Relaxed structures: P63/mmc MoTe2(0001) on C2/c LiTa3O8(11-1)

6 cells of MoTe2(0001) on 1 of LiTa3O8(11-1), with [11-20] along [1-10]; the film is strained by +5.0% and −4.8% in the plane and +0.3% along its normal. The learned potential PET-MAD placed the film on the substrate, for up to three pairs of terminations. DFT then relaxed up to 6 Å on each side of the interface, with the rest of the substrate held and the rest of the film rigid, and the same atoms of each slab alone.

The interface (10 Li, 24 Mo, 80 O, 30 Ta and 48 Te atoms), relaxed in r2SCAN+rVV10:
192
Lattice="7.4214 0 0 1.5306 8.796 0 0 0 61.44" pbc="T T F"
O 0.376 1.04 6.826
O 5.6 4.676 6.761
Li 4.749 2.409 7.142
O 1.239 4.163 7.246
O 2.909 1.534 7.456
O 5.128 0.481 7.68
Ta 1.262 2.435 7.857
O 8.505 7.027 7.903
Ta 6.853 0.139 8.266
Ta 5.339 5.09 8.432
O 3.36 5.47 8.469
Ta 3.379 0.035 8.646
O 5.479 7.073 8.643
O 4.819 3.202 8.847
Ta 1.526 5.454 8.802
O 7.287 1.967 9.037
O 3.043 8.558 9.1
O 7.09 4.841 9.305
O 2.133 3.237 9.58
O 3.831 0.895 10.201
O 8.065 8.532 10.156
Ta 3.87 2.953 10.445
Li 7.277 3.144 10.522
O 1.691 6.13 10.68
O 4.317 4.762 10.919
Ta 2.324 8.269 11.144
O 5.637 2.46 11.336
Li 6.468 8.327 11.316
O 1.1 1.243 11.592
O 4.006 7.427 11.585
O 6.483 6.331 11.966
O 0.787 3.932 12.28
O 3.307 2.695 12.385
Ta 4.597 5.81 12.522
Ta 8.194 5.84 12.524
O 1.426 7.737 12.741
O 4.721 0.443 12.97
Ta 5.375 2.34 13.187
Ta 1.551 2.37 13.189
O 2.84 5.485 13.326
O 5.361 4.249 13.431
O 7.091 1.852 13.74
O 2.144 0.694 14.018
O 5.082 6.876 14.177
O 7.936 5.726 14.404
Ta 5.343 8.69 14.546
Li 1.531 8.727 14.553
O 1.714 3.331 14.888
O 4.39 2.02 14.978
Li 6.104 5.42 15.313
Ta 2.292 5.457 15.321
O 7.12 8.421 15.462
O 2.553 7.271 15.69
O 3.96 4.657 15.848
O 6.434 3.499 16.126
O 0.744 1.102 16.435
O 4.795 8.662 16.54
Ta 0.73 3.011 16.679
Ta 4.554 2.981 16.677
O 1.383 4.908 16.896
O 6.209 6.41 17.125
Ta 3.038 8.337 17.344
Ta 6.863 8.307 17.342
O 2.798 2.656 17.481
O 5.318 1.419 17.586
O 8.579 7.818 17.895
O 3.632 6.661 18.173
O 5.039 4.047 18.331
O 7.893 2.897 18.559
Li 1.488 5.898 18.708
Ta 5.3 5.86 18.701
O 1.671 0.501 19.043
O 5.878 7.987 19.133
Ta 2.249 2.628 19.475
Li 6.062 2.59 19.468
O 7.078 5.591 19.617
O 2.51 4.441 19.845
O 3.917 1.827 20.003
O 6.392 0.67 20.281
O 2.232 7.069 20.59
O 4.752 5.833 20.695
Ta 0.687 0.181 20.834
Ta 4.511 0.152 20.832
O 1.34 2.078 21.051
O 6.166 3.581 21.28
Ta 2.996 5.507 21.499
Ta 6.82 5.478 21.497
O 4.285 8.622 21.636
O 6.801 7.39 21.782
O 1.112 4.992 22.052
O 4.959 1.274 22.433
O 3.594 3.895 22.423
O 0.429 0.049 22.69
Li 1.17 3.017 22.711
Ta 5.274 3.048 22.877
O 3.254 6.555 23.119
O 5.897 5.18 23.334
Li 7.685 8.202 23.474
Ta 3.72 8.372 23.588
O 2.272 1.617 23.801
O 6.968 2.781 23.841
O 5.461 8.033 24.455
O 7.91 6.513 24.673
O 4.571 2.806 24.899
O 6.158 0.581 24.968
O 2.096 4.26 25.173
Ta 6.051 5.893 25.196
O 2.786 8.129 25.205
Ta 2.697 2.523 25.335
Ta 2.239 6.218 25.516
O 4.225 5.83 25.56
Ta 6.641 2.418 25.732
O 6.537 4.314 26.093
Ta 4.818 0.089 26.195
O 0.96 2.086 26.295
O 3.18 1.015 26.519
O 6.375 7.138 26.78
Li 1.381 0.227 26.902
O 5.732 1.497 27.183
O 1.938 6.455 27.215
Te 4.236 0.247 29.817
Te 0.539 0.26 29.794
Te 2.286 3.214 29.763
Te 5.986 3.239 29.808
Te 4.038 6.121 29.787
Te 7.711 6.11 29.797
Mo 0.453 2.276 31.562
Mo 4.152 2.269 31.57
Mo 2.189 5.202 31.57
Mo 5.894 5.213 31.616
Mo 3.935 8.115 31.583
Mo 7.654 8.118 31.572
Te 0.53 0.275 33.358
Te 4.244 0.264 33.36
Te 2.279 3.2 33.357
Te 5.992 3.189 33.369
Te 4.006 6.133 33.388
Te 7.746 6.135 33.381
Te 0.428 2.331 36.87
Te 4.139 2.331 36.87
Te 2.175 5.263 36.87
Te 5.886 5.263 36.87
Te 3.922 8.195 36.87
Te 7.633 8.195 36.87
Mo 0.513 0.338 38.666
Mo 4.223 0.338 38.666
Mo 2.26 3.27 38.666
Mo 5.97 3.27 38.666
Mo 4.007 6.202 38.666
Mo 7.717 6.202 38.666
Te 0.428 2.331 40.462
Te 4.139 2.331 40.462
Te 2.175 5.263 40.462
Te 5.886 5.263 40.462
Te 3.923 8.195 40.462
Te 7.633 8.195 40.462
Te 0.518 0.347 44.011
Te 4.229 0.347 44.011
Te 2.265 3.279 44.011
Te 5.976 3.279 44.011
Te 4.012 6.211 44.011
Te 7.723 6.211 44.011
Mo 0.432 2.34 45.807
Mo 4.143 2.34 45.807
Mo 2.179 5.272 45.807
Mo 5.89 5.272 45.807
Mo 3.926 8.204 45.807
Mo 7.637 8.204 45.807
Te 0.517 0.347 47.602
Te 4.228 0.347 47.602
Te 2.264 3.279 47.602
Te 5.975 3.279 47.602
Te 4.011 6.211 47.602
Te 7.722 6.211 47.602
Te 4.089 2.352 51.108
Te 7.8 2.352 51.108
Te 2.125 5.284 51.108
Te 5.836 5.284 51.108
Te 3.872 8.216 51.108
Te 7.583 8.216 51.108
Mo 0.464 0.358 52.901
Mo 4.174 0.358 52.901
Mo 2.211 3.29 52.901
Mo 5.921 3.29 52.901
Mo 3.958 6.222 52.901
Mo 7.668 6.222 52.901
Te 4.092 2.353 54.691
Te 7.803 2.353 54.691
Te 2.129 5.285 54.691
Te 5.84 5.285 54.691
Te 3.876 8.217 54.691
Te 7.587 8.217 54.691

The slab of C2/c LiTa3O8(11-1) alone (10 Li, 80 O and 30 Ta atoms), relaxed in r2SCAN+rVV10:
120
Lattice="7.4214 0 0 1.5306 8.796 0 0 0 33.6" pbc="T T F"
O 5.6 4.676 6.546
O 0.376 1.04 6.611
Li 4.749 2.409 6.928
O 1.239 4.163 7.031
O 2.909 1.534 7.241
O 5.128 0.481 7.465
Ta 1.262 2.435 7.642
O 8.505 7.027 7.688
Ta 6.853 0.139 8.051
Ta 5.339 5.09 8.217
O 3.36 5.47 8.254
Ta 3.379 0.035 8.431
O 5.479 7.073 8.428
O 4.819 3.202 8.632
Ta 1.526 5.454 8.587
O 7.287 1.967 8.822
O 3.043 8.558 8.886
O 7.09 4.841 9.091
O 2.133 3.237 9.365
O 8.065 8.532 9.941
O 3.831 0.895 9.986
Ta 3.87 2.953 10.231
Li 7.277 3.144 10.307
O 1.691 6.13 10.465
O 4.317 4.762 10.705
Ta 2.324 8.269 10.929
O 5.637 2.46 11.121
Li 6.468 8.327 11.102
O 1.1 1.243 11.377
O 4.006 7.427 11.371
O 6.483 6.331 11.751
O 0.787 3.932 12.066
O 3.307 2.695 12.171
Ta 4.597 5.81 12.308
Ta 8.194 5.84 12.31
O 1.426 7.737 12.527
O 4.721 0.443 12.755
Ta 5.375 2.34 12.972
Ta 1.551 2.37 12.975
O 2.84 5.485 13.111
O 5.361 4.249 13.216
O 7.091 1.852 13.525
O 2.144 0.694 13.804
O 5.082 6.876 13.962
O 7.936 5.726 14.189
Li 1.531 8.727 14.339
Ta 5.343 8.69 14.331
O 1.714 3.331 14.674
O 4.39 2.02 14.763
Li 6.104 5.42 15.098
Ta 2.292 5.457 15.106
O 7.12 8.421 15.248
O 2.553 7.271 15.475
O 3.96 4.657 15.633
O 6.434 3.499 15.911
O 0.744 1.102 16.221
O 4.795 8.662 16.326
Ta 0.73 3.011 16.465
Ta 4.554 2.981 16.462
O 1.383 4.908 16.682
O 6.209 6.41 16.91
Ta 3.038 8.337 17.129
Ta 6.863 8.307 17.127
O 2.798 2.656 17.266
O 5.318 1.419 17.371
O 8.579 7.818 17.68
O 3.632 6.661 17.959
O 5.039 4.047 18.117
O 7.893 2.897 18.344
Li 1.488 5.898 18.494
Ta 5.3 5.86 18.486
O 1.671 0.501 18.828
O 5.878 7.987 18.918
Ta 2.249 2.628 19.261
Li 6.062 2.59 19.253
O 7.078 5.591 19.402
O 2.51 4.441 19.63
O 3.917 1.827 19.788
O 6.392 0.67 20.066
O 2.232 7.069 20.375
O 4.752 5.833 20.48
Ta 0.687 0.181 20.619
Ta 4.511 0.152 20.617
O 1.34 2.078 20.837
O 6.166 3.581 21.065
Ta 2.996 5.507 21.284
Ta 6.82 5.478 21.282
O 4.285 8.622 21.421
O 6.801 7.391 21.571
O 1.111 4.992 21.841
O 4.956 1.28 22.215
O 3.597 3.902 22.224
O 0.426 0.051 22.471
Li 1.143 2.991 22.5
Ta 5.275 3.048 22.673
O 3.267 6.56 22.891
O 5.905 5.182 23.131
Li 7.715 8.175 23.269
Ta 3.724 8.378 23.363
O 2.242 1.629 23.609
O 6.954 2.783 23.653
O 5.467 8.05 24.226
O 7.928 6.479 24.505
O 4.547 2.755 24.699
O 6.179 0.565 24.756
Ta 6.064 5.871 24.998
O 2.781 8.128 24.961
Ta 2.677 2.487 25.175
O 2.119 4.249 25.176
O 4.232 5.85 25.348
Ta 2.257 6.237 25.375
Ta 6.622 2.385 25.549
Ta 4.803 0.077 25.95
O 6.515 4.293 25.894
O 0.93 2.028 26.119
O 3.157 0.98 26.348
O 6.361 7.148 26.571
Li 1.316 0.08 26.709
O 5.689 1.47 26.984
O 2.002 6.68 27.042

The strained slab of P63/mmc MoTe2(0001) alone (24 Mo and 48 Te atoms), relaxed in r2SCAN+rVV10:
72
Lattice="7.4214 0 0 1.5306 8.796 0 0 0 38.4" pbc="T T F"
Te 0.568 0.329 6.741
Te 4.279 0.33 6.74
Te 2.316 3.262 6.74
Te 6.026 3.262 6.741
Te 4.062 6.193 6.74
Te 7.773 6.194 6.741
Mo 0.483 2.325 8.53
Mo 4.193 2.325 8.531
Mo 2.23 5.257 8.531
Mo 5.94 5.257 8.531
Mo 3.977 8.188 8.531
Mo 7.687 8.189 8.531
Te 0.571 0.329 10.323
Te 4.282 0.329 10.324
Te 2.317 3.261 10.323
Te 6.029 3.261 10.323
Te 4.064 6.193 10.324
Te 7.775 6.193 10.323
Te 0.433 2.306 13.839
Te 4.144 2.306 13.839
Te 2.18 5.238 13.839
Te 5.891 5.238 13.839
Te 3.927 8.171 13.839
Te 7.638 8.171 13.839
Mo 0.518 0.313 15.635
Mo 4.228 0.313 15.635
Mo 2.265 3.245 15.635
Mo 5.976 3.245 15.635
Mo 4.012 6.177 15.635
Mo 7.723 6.177 15.635
Te 0.434 2.306 17.431
Te 4.144 2.306 17.431
Te 2.181 5.238 17.431
Te 5.891 5.238 17.431
Te 3.928 8.17 17.431
Te 7.638 8.17 17.431
Te 0.523 0.322 20.98
Te 4.234 0.322 20.98
Te 2.27 3.254 20.98
Te 5.981 3.254 20.98
Te 4.017 6.186 20.98
Te 7.728 6.186 20.98
Mo 0.438 2.315 22.776
Mo 4.148 2.315 22.776
Mo 2.185 5.247 22.776
Mo 5.895 5.247 22.776
Mo 3.932 8.179 22.776
Mo 7.642 8.179 22.776
Te 0.522 0.322 24.571
Te 4.233 0.322 24.571
Te 2.269 3.254 24.571
Te 5.98 3.254 24.571
Te 4.016 6.186 24.571
Te 7.727 6.186 24.571
Te 4.094 2.327 28.077
Te 7.805 2.327 28.077
Te 2.131 5.259 28.077
Te 5.841 5.259 28.077
Te 3.878 8.191 28.077
Te 7.588 8.191 28.077
Mo 0.469 0.333 29.869
Mo 4.18 0.333 29.869
Mo 2.216 3.265 29.869
Mo 5.927 3.265 29.869
Mo 3.963 6.197 29.869
Mo 7.674 6.197 29.869
Te 4.098 2.328 31.66
Te 7.808 2.328 31.66
Te 2.134 5.26 31.66
Te 5.845 5.26 31.66
Te 3.881 8.192 31.66
Te 7.592 8.192 31.66

The interface (10 Li, 24 Mo, 80 O, 30 Ta and 48 Te atoms), relaxed in r2SCAN+rVV10:
192
Lattice="7.4214 0 0 1.5306 8.796 0 0 0 61.44" pbc="T T F"
Li 7.635 5.62 6.502
O 0.311 0.956 6.832
O 5.898 5.306 6.875
O 1.187 4.129 7.217
O 2.818 1.417 7.597
O 5.079 0.179 7.776
Ta 1.207 2.355 7.817
O 8.481 6.86 7.883
Ta 6.838 0 8.298
O 3.408 5.477 8.444
Ta 5.409 5.152 8.565
O 4.865 3.258 8.845
Ta 4.906 8.763 8.777
Ta 1.63 5.331 8.948
O 7.338 1.857 9.072
O 5.463 7.022 9.16
O 3.007 8.402 9.164
O 7.141 4.773 9.399
O 2.14 3.324 9.561
O 8.046 8.464 10.191
O 3.775 0.931 10.275
Ta 3.931 2.959 10.413
Li 7.337 3.049 10.559
O 1.744 6.104 10.728
O 4.329 4.777 10.938
Ta 2.334 8.285 11.177
Li 6.441 8.269 11.347
O 5.644 2.464 11.351
O 1.078 1.267 11.599
O 3.999 7.454 11.675
O 6.484 6.327 11.996
O 0.787 3.932 12.308
O 3.307 2.695 12.413
Ta 4.597 5.81 12.55
Ta 8.194 5.84 12.552
O 1.426 7.737 12.769
O 4.721 0.443 12.998
Ta 5.375 2.34 13.215
Ta 1.551 2.37 13.217
O 2.84 5.485 13.354
O 5.361 4.249 13.459
O 7.091 1.852 13.768
O 2.144 0.694 14.046
O 5.082 6.876 14.204
O 7.936 5.726 14.431
Li 1.531 8.727 14.581
Ta 5.343 8.69 14.573
O 1.714 3.331 14.916
O 4.39 2.02 15.005
Li 6.104 5.42 15.34
Ta 2.292 5.457 15.348
O 7.12 8.421 15.49
O 2.553 7.271 15.717
O 3.96 4.657 15.876
O 6.434 3.499 16.154
O 0.744 1.102 16.463
O 4.795 8.662 16.568
Ta 0.73 3.011 16.707
Ta 4.554 2.981 16.705
O 1.383 4.908 16.924
O 6.209 6.41 17.152
Ta 3.038 8.337 17.372
Ta 6.863 8.307 17.369
O 2.798 2.656 17.509
O 5.318 1.419 17.613
O 8.579 7.818 17.923
O 3.632 6.661 18.201
O 5.039 4.047 18.359
O 7.893 2.897 18.586
Li 1.488 5.898 18.736
Ta 5.3 5.86 18.728
O 1.671 0.501 19.071
O 5.878 7.987 19.16
Ta 2.249 2.628 19.503
Li 6.062 2.59 19.495
O 7.078 5.591 19.645
O 2.51 4.441 19.872
O 3.917 1.827 20.03
O 6.392 0.67 20.309
O 2.232 7.069 20.618
O 4.752 5.833 20.723
Ta 0.687 0.181 20.862
Ta 4.511 0.152 20.86
O 1.34 2.078 21.079
O 6.166 3.581 21.307
Ta 2.996 5.507 21.526
Ta 6.82 5.478 21.524
O 4.285 8.622 21.663
O 6.802 7.389 21.811
O 1.11 4.996 22.078
O 3.605 3.87 22.398
O 4.979 1.256 22.478
O 0.419 0.05 22.728
Li 1.205 3.062 22.751
Ta 5.267 3.034 22.906
O 3.251 6.54 23.149
O 5.852 5.205 23.346
Li 7.645 8.279 23.504
Ta 3.663 8.373 23.66
O 2.298 1.592 23.824
O 6.982 2.838 23.882
O 5.455 7.986 24.517
O 7.881 6.55 24.66
O 4.596 2.922 24.908
O 2.141 4.289 24.858
O 6.122 0.674 25.011
Ta 5.955 6.007 25.116
O 2.745 8.065 25.238
Ta 2.695 2.564 25.318
Ta 2.189 6.159 25.464
O 4.186 5.83 25.633
Ta 6.657 2.535 25.776
O 6.542 4.455 26.156
Ta 4.869 0.167 26.294
O 0.993 2.355 26.315
O 3.265 1.118 26.501
O 6.418 7.166 26.838
O 1.737 5.966 27.162
O 5.794 1.567 27.259
Li 7.396 5.627 27.541
Te 0.416 0.663 30.028
Te 2.155 3.6 30.034
Te 3.902 6.532 30.031
Te 4.107 0.648 30.055
Te 5.864 3.602 30.052
Te 7.598 6.549 30.131
Mo 2.236 1.606 31.831
Mo 5.954 1.588 31.825
Mo 3.98 4.541 31.834
Mo 2.05 7.473 31.844
Mo 7.705 4.515 31.854
Mo 5.7 7.461 31.863
Te 0.407 0.676 33.625
Te 4.111 0.676 33.628
Te 2.16 3.595 33.633
Te 5.856 3.59 33.621
Te 7.615 6.534 33.63
Te 3.89 6.522 33.651
Te 2.256 1.538 37.129
Te 5.966 1.538 37.129
Te 4.003 4.47 37.129
Te 7.714 4.47 37.129
Te 2.039 7.402 37.129
Te 5.75 7.402 37.129
Mo 0.424 0.6 38.925
Mo 4.135 0.6 38.925
Mo 2.171 3.532 38.925
Mo 5.882 3.532 38.925
Mo 3.918 6.464 38.925
Mo 7.629 6.464 38.925
Te 2.255 1.539 40.72
Te 5.966 1.539 40.72
Te 4.002 4.471 40.72
Te 7.713 4.471 40.72
Te 2.039 7.403 40.72
Te 5.75 7.403 40.72
Te 0.419 0.591 44.27
Te 4.129 0.591 44.27
Te 2.166 3.523 44.27
Te 5.877 3.523 44.27
Te 3.913 6.455 44.27
Te 7.624 6.455 44.27
Mo 2.252 1.53 46.065
Mo 5.962 1.53 46.065
Mo 3.999 4.462 46.065
Mo 7.709 4.462 46.065
Mo 2.035 7.394 46.065
Mo 5.746 7.394 46.065
Te 0.419 0.591 47.861
Te 4.13 0.591 47.861
Te 2.167 3.523 47.861
Te 5.877 3.523 47.861
Te 3.914 6.455 47.861
Te 7.624 6.455 47.861
Te 2.305 1.518 51.367
Te 6.016 1.518 51.367
Te 4.053 4.45 51.367
Te 7.763 4.45 51.367
Te 2.089 7.382 51.367
Te 5.8 7.382 51.367
Mo 0.473 0.58 53.159
Mo 4.184 0.58 53.159
Mo 2.22 3.512 53.159
Mo 5.931 3.512 53.159
Mo 3.967 6.444 53.159
Mo 7.678 6.444 53.159
Te 2.302 1.517 54.95
Te 6.013 1.517 54.95
Te 4.049 4.449 54.95
Te 7.76 4.449 54.95
Te 2.086 7.381 54.95
Te 5.796 7.381 54.95

The slab of C2/c LiTa3O8(11-1) alone (10 Li, 80 O and 30 Ta atoms), relaxed in r2SCAN+rVV10:
120
Lattice="7.4214 0 0 1.5306 8.796 0 0 0 34.56" pbc="T T F"
Li 7.635 5.62 6.741
O 0.311 0.956 7.072
O 5.898 5.306 7.115
O 1.187 4.129 7.456
O 2.818 1.417 7.837
O 5.079 0.179 8.016
Ta 1.207 2.355 8.056
O 8.481 6.86 8.123
Ta 6.838 0 8.538
O 3.408 5.477 8.684
Ta 5.409 5.152 8.805
Ta 4.906 8.763 9.017
O 4.865 3.258 9.085
Ta 1.63 5.331 9.188
O 7.338 1.857 9.312
O 5.463 7.022 9.4
O 3.007 8.402 9.404
O 7.141 4.773 9.639
O 2.14 3.324 9.801
O 8.046 8.464 10.431
O 3.775 0.931 10.515
Ta 3.931 2.959 10.652
Li 7.337 3.049 10.798
O 1.744 6.104 10.968
O 4.329 4.777 11.178
Ta 2.334 8.285 11.417
O 5.644 2.464 11.59
Li 6.441 8.269 11.587
O 1.078 1.267 11.839
O 3.999 7.454 11.915
O 6.484 6.327 12.236
O 0.787 3.932 12.548
O 3.307 2.695 12.653
Ta 4.597 5.81 12.79
Ta 8.194 5.84 12.792
O 1.426 7.737 13.009
O 4.721 0.443 13.237
Ta 5.375 2.34 13.454
Ta 1.551 2.37 13.456
O 2.84 5.485 13.593
O 5.361 4.249 13.698
O 7.091 1.852 14.007
O 2.144 0.694 14.286
O 5.082 6.876 14.444
O 7.936 5.726 14.671
Li 1.531 8.727 14.821
Ta 5.343 8.69 14.813
O 4.39 2.02 15.245
O 1.714 3.331 15.155
Li 6.104 5.42 15.58
Ta 2.292 5.457 15.588
O 7.12 8.421 15.73
O 2.553 7.271 15.957
O 3.96 4.657 16.115
O 6.434 3.499 16.393
O 0.744 1.102 16.703
O 4.795 8.662 16.807
Ta 0.73 3.011 16.946
Ta 4.554 2.981 16.944
O 1.383 4.908 17.163
O 6.209 6.41 17.392
Ta 3.038 8.337 17.611
Ta 6.863 8.307 17.609
O 2.798 2.656 17.748
O 5.318 1.419 17.853
O 8.579 7.818 18.162
O 3.632 6.661 18.44
O 5.039 4.047 18.599
O 7.893 2.897 18.826
Li 1.488 5.898 18.976
Ta 5.3 5.86 18.968
O 1.671 0.501 19.31
O 5.878 7.987 19.4
Ta 2.249 2.628 19.743
Li 6.062 2.59 19.735
O 7.078 5.591 19.884
O 2.51 4.441 20.112
O 3.917 1.827 20.27
O 6.392 0.67 20.548
O 2.232 7.069 20.857
O 4.752 5.833 20.962
Ta 0.687 0.181 21.101
Ta 4.511 0.152 21.099
O 1.34 2.078 21.318
O 6.166 3.581 21.547
Ta 2.996 5.507 21.766
Ta 6.82 5.478 21.764
O 4.285 8.622 21.903
O 6.803 7.388 22.051
O 1.109 4.996 22.319
O 3.604 3.872 22.64
O 4.98 1.256 22.715
O 0.418 0.047 22.966
Li 1.185 3.055 22.985
Ta 5.266 3.033 23.148
O 3.254 6.539 23.386
O 5.851 5.208 23.592
Li 7.654 8.266 23.74
Ta 3.661 8.368 23.901
O 2.292 1.592 24.052
O 6.976 2.849 24.128
O 5.458 7.982 24.756
O 7.876 6.551 24.917
O 4.59 2.916 25.146
O 2.142 4.293 25.128
O 6.134 0.674 25.235
Ta 5.956 5.991 25.367
O 2.741 8.063 25.475
Ta 2.687 2.554 25.553
Ta 2.182 6.162 25.732
O 4.183 5.838 25.88
Ta 6.645 2.524 26.022
O 6.534 4.454 26.421
Ta 4.864 0.159 26.502
O 0.984 2.344 26.545
O 3.26 1.108 26.726
O 6.413 7.176 27.101
O 1.713 5.99 27.425
O 5.765 1.555 27.488
Li 7.389 5.689 27.846

The interface (10 Li, 24 Mo, 80 O, 30 Ta and 48 Te atoms), relaxed in r2SCAN+rVV10:
192
Lattice="7.4214 0 0 1.5306 8.796 0 0 0 64" pbc="T T F"
O 6.515 2.749 7.627
O 0.243 0.265 8.086
Ta 0.567 2.208 8.469
Li 4.927 2.217 8.517
O 2.581 1.261 8.674
O 1.407 3.916 8.813
O 5.03 0.337 9.18
O 8.309 6.695 9.455
Ta 8.302 8.567 9.656
O 3.362 5.448 9.842
Ta 4.703 8.787 9.868
O 5.387 6.952 9.97
O 7.308 1.771 10.132
O 4.698 3.256 10.204
Ta 1.577 5.109 10.276
Ta 5.189 5.146 10.536
O 2.946 8.293 10.572
O 6.994 4.679 10.747
O 2.156 3.444 11.378
O 3.649 0.849 11.488
O 8.011 8.514 11.636
Ta 3.805 2.72 11.842
Li 7.451 2.731 11.813
O 1.688 6.095 12.171
O 4.469 4.786 12.262
Ta 2.278 8.228 12.545
O 5.612 2.436 12.747
Li 6.417 8.312 12.728
O 1.084 1.234 13.002
O 4.007 7.385 13.022
O 6.464 6.328 13.382
O 0.787 3.932 13.717
O 3.307 2.695 13.822
Ta 4.597 5.81 13.959
Ta 8.194 5.84 13.961
O 1.426 7.737 14.178
O 4.721 0.443 14.407
Ta 5.375 2.34 14.624
Ta 1.551 2.37 14.626
O 2.84 5.485 14.763
O 5.361 4.249 14.868
O 7.091 1.852 15.177
O 2.144 0.694 15.455
O 5.082 6.876 15.613
O 7.936 5.726 15.841
Li 1.531 8.727 15.99
Ta 5.343 8.69 15.982
O 1.714 3.331 16.325
O 4.39 2.02 16.415
Li 6.104 5.42 16.75
Ta 2.292 5.457 16.757
O 7.12 8.421 16.899
O 2.553 7.271 17.126
O 3.96 4.657 17.285
O 6.434 3.499 17.563
O 0.744 1.102 17.872
O 4.795 8.662 17.977
Ta 0.73 3.011 18.116
Ta 4.554 2.981 18.114
O 1.383 4.908 18.333
O 6.209 6.41 18.561
Ta 3.038 8.337 18.781
Ta 6.863 8.307 18.779
O 2.798 2.656 18.918
O 5.318 1.419 19.022
O 8.579 7.818 19.332
O 3.632 6.661 19.61
O 5.039 4.047 19.768
O 7.893 2.897 19.995
Li 1.488 5.898 20.145
Ta 5.3 5.86 20.137
O 1.671 0.501 20.48
O 5.878 7.987 20.57
Ta 2.249 2.628 20.912
Li 6.062 2.59 20.904
O 7.078 5.591 21.054
O 2.51 4.441 21.281
O 3.917 1.827 21.439
O 6.392 0.67 21.718
O 2.232 7.069 22.027
O 4.752 5.833 22.132
Ta 0.687 0.181 22.271
Ta 4.511 0.152 22.269
O 1.34 2.078 22.488
O 6.166 3.581 22.716
Ta 2.996 5.507 22.936
Ta 6.82 5.478 22.933
O 4.285 8.622 23.072
O 6.828 7.401 23.158
O 1.127 4.995 23.509
O 4.973 1.286 23.897
O 3.596 3.931 23.865
O 0.453 0.085 24.146
Li 1.233 3.022 24.174
Ta 5.316 3.082 24.347
O 3.112 6.521 24.644
O 5.905 5.234 24.732
Ta 3.798 8.609 25.047
Li 7.544 8.555 25.055
O 7.025 2.815 25.239
O 2.443 1.685 25.392
O 5.434 7.857 25.513
O 8.006 6.633 26.126
O 4.665 3.047 26.314
Ta 2.394 6.204 26.381
Ta 6.007 6.189 26.611
O 6.123 0.775 26.729
O 2.904 8.091 26.677
O 2.209 4.376 26.882
Ta 2.911 2.543 27.018
O 4.225 5.887 27.087
Ta 6.727 2.724 27.205
O 6.696 4.6 27.443
O 1.053 2.187 27.699
O 6.213 7.385 28.085
O 3.495 1.236 28.167
Li 1.358 0.322 28.381
Ta 5.551 0.271 28.433
O 5.861 2.219 28.806
O 8.644 8.449 29.067
Te 3.2 3.435 31.448
Te 4.945 6.348 31.44
Te 1.477 0.512 31.471
Te 5.136 0.49 31.514
Te 6.94 3.455 31.464
Te 1.253 6.335 31.452
Mo 7.011 1.439 33.231
Mo 5.036 4.359 33.242
Mo 3.077 7.296 33.242
Mo 6.786 7.262 33.242
Mo 3.276 1.451 33.261
Mo 1.345 4.361 33.27
Te 1.449 0.501 35.038
Te 5.172 0.49 35.019
Te 6.914 3.429 35.036
Te 1.247 6.366 35.043
Te 4.948 6.358 35.034
Te 3.217 3.435 35.059
Te 3.28 1.408 38.537
Te 6.99 1.408 38.537
Te 1.316 4.34 38.537
Te 5.027 4.34 38.537
Te 3.063 7.272 38.537
Te 6.774 7.272 38.537
Mo 1.448 0.469 40.333
Mo 5.158 0.469 40.333
Mo 3.195 3.401 40.333
Mo 6.905 3.401 40.333
Mo 1.231 6.333 40.333
Mo 4.942 6.333 40.333
Te 3.279 1.408 42.129
Te 6.99 1.408 42.129
Te 1.315 4.34 42.129
Te 5.026 4.34 42.129
Te 3.062 7.272 42.129
Te 6.773 7.272 42.129
Te 1.442 0.46 45.678
Te 5.153 0.46 45.678
Te 3.189 3.392 45.678
Te 6.9 3.392 45.678
Te 1.226 6.324 45.678
Te 4.937 6.324 45.678
Mo 3.275 1.399 47.473
Mo 6.986 1.399 47.473
Mo 1.312 4.331 47.473
Mo 5.022 4.331 47.473
Mo 3.059 7.263 47.473
Mo 6.769 7.263 47.473
Te 1.443 0.46 49.269
Te 5.154 0.46 49.269
Te 3.19 3.392 49.269
Te 6.901 3.392 49.269
Te 1.227 6.324 49.269
Te 4.937 6.324 49.269
Te 3.329 1.387 52.775
Te 7.04 1.387 52.775
Te 1.366 4.319 52.775
Te 5.076 4.319 52.775
Te 3.113 7.251 52.775
Te 6.823 7.251 52.775
Mo 1.497 0.449 54.567
Mo 5.207 0.449 54.567
Mo 3.244 3.381 54.567
Mo 6.955 3.381 54.567
Mo 1.28 6.313 54.567
Mo 4.991 6.313 54.567
Te 3.326 1.386 56.358
Te 7.036 1.386 56.358
Te 1.362 4.318 56.358
Te 5.073 4.318 56.358
Te 3.109 7.25 56.358
Te 6.82 7.25 56.358
